Relaxed surfaces of Tl5SrTaTiSe8 (P2)

Miller indices refer to the conventional cell with roughly a = 7.8 Å, b = 8.0 Å, c = 7.6 Å, beta = 89.2°. A slab's termination, or an adsorbate's site, needn't be the most stable one. Unless it was free, the lattice is the bulk crystal's, which may come from another functional.

A (110) slab (16 Se, 2 Sr, 2 Ta, 2 Ti and 10 Tl atoms), relaxed in r2SCAN+rVV10 with the first 8 atoms held:
32
Lattice="7.6359 0 0 0.1788 11.1796 0 0 0 26.6516" pbc="T T F"
Se 5.621 6.777 12.247
Se 1.321 1.312 12.607
Tl 0.179 4.423 12.881
Tl 3.997 4.007 13.289
Tl 0.268 9.522 13.363
Tl 4.086 9.322 13.559
Se 5.217 1.104 14.017
Se 1.751 6.846 14.259
Tl 4.041 3.862 8.236
Tl 4.419 9.812 8.189
Se 5.319 6.85 8.402
Se 1.808 1.315 8.726
Sr 0.187 7.318 10.15
Se 6.345 3.1 10.326
Ta 0.198 1.224 10.445
Ti 4.063 6.884 10.431
Se 6.764 10.322 10.356
Se 2.445 5.119 10.467
Se 2.822 8.912 10.567
Tl 4.005 0.982 11.034
Sr 0.226 1.59 15.506
Se 6.678 4.628 15.957
Se 6.416 8.604 16.04
Ti 4.067 1.178 16.137
Ta 0.24 6.713 16.119
Se 2.8 3.238 16.165
Se 2.563 10.618 16.176
Tl 3.966 6.352 16.436
Se 5.808 1.137 17.749
Se 1.429 6.754 18.19
Tl 0.376 9.92 18.358
Tl 0.716 3.799 18.46

A (010) slab (16 Se, 2 Sr, 2 Ta, 2 Ti and 10 Tl atoms), relaxed in r2SCAN+rVV10 with the first 12 atoms held:
32
Lattice="7.6359 0 0 0.1788 7.8375 0 0 0 29.9828" pbc="T T F"
Sr 0 0 12.375
Ti 3.818 0 13.006
Tl 0.089 3.919 13.136
Tl 3.907 3.919 13.416
Se 5.442 1.199 14.31
Se 2.372 6.639 14.31
Se 1.572 2.682 15.672
Se 6.243 5.155 15.672
Tl 0 0 16.434
Tl 3.818 0 17.017
Ta 0.089 3.919 17.081
Tl 3.907 3.919 17.524
Se 1.596 2.707 7.647
Se 6.219 5.13 7.647
Tl 0 0 8.364
Ta 0.089 3.919 9.007
Tl 3.818 0 9.33
Tl 3.907 3.919 9.46
Se 6.503 2.277 10.346
Se 1.312 5.561 10.346
Se 2.591 1.523 11.636
Se 5.224 6.315 11.636
Se 6.49 2.366 18.441
Se 1.324 5.472 18.441
Se 2.539 1.549 19.586
Se 5.276 6.289 19.586
Sr 0 0 20.465
Tl 0.089 3.919 20.896
Ti 3.818 0 20.961
Tl 3.907 3.919 21.263
Se 5.414 1.254 22.18
Se 2.401 6.583 22.18

A (100) slab (16 Se, 2 Sr, 2 Ta, 2 Ti and 10 Tl atoms), relaxed in r2SCAN+rVV10 with the first 14 atoms held:
32
Lattice="7.6359 0 0 0 7.9723 0 0 0 30.2146" pbc="T T F"
Se 1.751 7.231 11.898
Tl 4.086 1.516 13.135
Tl 0.268 1.796 13.135
Tl 4.086 5.379 13.135
Ta 0.268 5.822 13.135
Se 6.421 7.231 14.371
Se 1.499 4.443 14.677
Se 5.396 3.306 15.537
Se 2.551 0.621 15.855
Ti 4.176 1.925 17.053
Sr 0.358 2.556 17.053
Tl 4.176 5.887 17.053
Tl 0.358 6.469 17.053
Se 5.8 0.621 18.252
Se 5.237 3.399 7.811
Se 2.33 0.665 8.098
Ti 4.023 1.93 9.206
Sr 0.173 2.556 9.26
Tl 4.084 5.789 9.327
Tl 0.301 6.55 9.272
Se 5.709 0.573 10.363
Se 2.79 3.31 10.758
Se 6.668 4.44 11.61
Se 2.961 3.308 18.557
Se 6.834 4.45 19.412
Se 2.064 7.213 19.804
Tl 4.379 1.472 20.748
Tl 0.531 1.907 20.92
Ta 0.431 5.854 20.978
Tl 4.181 5.316 21.108
Se 6.587 7.286 22.156
Se 1.535 4.398 22.487

A (120) slab (24 Se, 3 Sr, 3 Ta, 3 Ti and 15 Tl atoms), relaxed in r2SCAN+rVV10 with the first 18 atoms held:
48
Lattice="7.6359 0 0 0.3576 17.5858 0 0 0 27.7433" pbc="T T F"
Se 2.551 13.185 11.851
Se 6.421 11.245 12.392
Se 5.217 3.519 12.866
Se 5.8 15.321 12.937
Tl 0.089 0.693 13.123
Ta 0.268 9.504 13.087
Tl 3.907 0.566 13.373
Tl 4.086 9.303 13.482
Se 6.673 7.504 13.617
Sr 0.179 4.53 14.222
Se 2.776 6.222 14.241
Tl 0.358 13.29 14.287
Ti 3.997 4.244 14.785
Tl 4.176 13.026 14.806
Se 1.93 16.026 14.824
Se 1.499 10.254 15.016
Se 2.372 2.585 15.404
Se 6.243 0.645 15.945
Se 1.897 1.927 7.709
Tl 4.578 16.915 8.054
Se 6.398 4.098 8.411
Ta 0.24 2.449 9.285
Se 5.547 14.104 9.33
Se 6.561 0.501 9.937
Tl 4.069 2.518 9.917
Tl 0.547 11.424 9.98
Tl 4.241 11.393 10.069
Tl 7.342 5.946 10.575
Se 3.059 16.801 10.639
Sr 0.369 15.323 10.845
Se 1.698 8.985 11.229
Ti 4.244 14.826 11.209
Se 1.279 3.434 11.275
Tl 3.769 5.815 11.538
Se 5.633 4.776 16.392
Se 5.397 10.379 16.452
Ta 7.925 16.348 16.578
Tl 7.602 8.091 16.73
Se 6.569 14.363 16.789
Tl 3.817 7.767 17.035
Tl 3.968 16.168 17.369
Se 2.784 13.227 17.463
Tl 0.276 2.316 17.847
Sr 7.738 11.799 18.146
Ti 3.944 11.26 18.265
Se 1.29 16.97 18.626
Se 2.231 9.648 18.808
Se 5.372 11.737 19.999

A (011) slab (16 Se, 2 Sr, 2 Ta, 2 Ti and 10 Tl atoms), relaxed in r2SCAN+rVV10 with the first 8 atoms held:
32
Lattice="7.8395 0 0 -0.1742 11.0379 0 0 0 25.9742" pbc="T T F"
Se 5.49 7.48 12.319
Se 1.322 1.566 12.495
Sr 0 9.67 12.76
Tl 0.087 4.624 13.214
Tl 3.92 10.219 13.286
Tl 4.007 4.991 13.565
Se 5.296 2.058 13.95
Se 1.575 7.356 14.093
Tl 4.584 4.316 8.142
Tl 0.386 10.04 8.087
Tl 4.108 10.456 8.201
Se 5.297 7.367 8.361
Se 1.749 1.668 8.605
Tl -0.037 6.626 10.19
Se 6.671 3.742 10.334
Se 6.401 10.879 10.25
Ti 0.184 1.774 10.391
Se 2.87 5.246 10.448
Ta 4.036 7.328 10.392
Se 2.438 9.145 10.422
Tl 3.961 1.962 10.982
Se 6.478 9.552 15.45
Se 6.281 5.652 15.611
Tl 0.152 1.296 15.673
Ti -0.109 7.547 15.826
Ta 4.166 1.966 16.088
Se 2.782 10.946 16.115
Se 2.559 3.764 16.152
Tl 3.6 7.719 16.48
Sr 0.029 4.383 17.737
Se 5.766 2.102 17.874
Se 0.893 7.291 17.943
